Relaxed crystal structures

TiS2 (R-3m), relaxed in r2SCAN+D4:
{"group": "R-3m", "cell": {"a": 3.413, "c": 19.051}, "sites": [["Ti", "3a", 0, 0, 0], ["S", "6c", 0, 0, 0.4069]]}

HfTiS4 (P-3m1), relaxed in r2SCAN+D4:
{"group": "P-3m1", "cell": {"a": 3.536, "c": 11.738}, "sites": [["Ti", "1a", 0, 0, 0], ["Hf", "1b", 0, 0, 0.5], ["S", "2d", "1/3", "2/3", 0.1153], ["S", "2d", "1/3", "2/3", 0.626]]}

Al2Ti3S6Cl6 (P-31m), relaxed in r2SCAN+D4:
{"group": "P-31m", "cell": {"a": 5.92, "c": 11.823}, "sites": [["Ti", "1a", 0, 0, 0], ["Ti", "2c", "1/3", "2/3", 0], ["Al", "2d", "1/3", "2/3", 0.5], ["S", "6k", 0.3332, 0, 0.1185], ["Cl", "6k", 0.3568, 0, 0.6119]]}

TiS2 (P-3m1), relaxed in r2SCAN:
{"group": "P-3m1", "cell": {"a": 3.425, "c": 11.832}, "sites": [["Ti", "1a", 0, 0, 0], ["S", "2d", "1/3", "2/3", 0.1184]]}

Li2TiS3 (C2/m), relaxed in r2SCAN+D4:
{"group": "C2/m", "cell": {"a": 6.151, "b": 10.655, "c": 6.281, "beta": 109.23}, "sites": [["Ti", "4g", 0, 0.1679, 0], ["Li", "2b", 0, 0.5, 0], ["Li", "2c", 0, 0, 0.5], ["Li", "4h", 0, 0.6626, 0.5], ["S", "4i", 0.2268, 0, 0.2352], ["S", "8j", 0.2543, 0.3241, 0.2338]]}

Cd3Ti4S8Cl6 (P-3), relaxed in r2SCAN+D4:
{"group": "P-3", "cell": {"a": 6.777, "c": 23.916}, "sites": [["Ti", "2c", 0, 0, 0.1215], ["Ti", "6g", 0.4941, 0.0002, 0.1216], ["S", "2d", "1/3", "2/3", 0.819], ["S", "6g", 0.1637, 0.333, 0.1807], ["S", "2d", "1/3", "2/3", 0.0627], ["S", "6g", 0.8312, 0.6666, 0.0624], ["Cd", "2c", 0, 0, 0.3788], ["Cd", "2d", "1/3", "2/3", 0.3786], ["Cd", "2d", "1/3", "2/3", 0.6202], ["Cl", "6g", 0.3322, -0.0013, 0.4374], ["Cl", "6g", 0.6669, 0.0021, 0.3206]]}

Cd3Ti4S8Cl6 (C2/m), relaxed in r2SCAN+D4:
{"group": "C2/m", "cell": {"a": 44.305, "b": 3.527, "c": 5.895, "beta": 88.56}, "sites": [["Cd", "2a", 0, 0, 0], ["Cd", "4i", 0.5773, 0, -0.0054], ["Ti", "4i", 0.1513, 0, -0.0251], ["Ti", "4i", 0.7164, 0, 0.0162], ["Cl", "4i", 0.5267, 0, 0.2497], ["Cl", "4i", 0.1044, 0, 0.2538], ["Cl", "4i", 0.9495, 0, 0.2546], ["S", "4i", 0.671, 0, 0.2295], ["S", "4i", 0.2384, 0, 0.2371], ["S", "4i", 0.8037, 0, 0.2349], ["S", "4i", 0.371, 0, 0.2334]]}
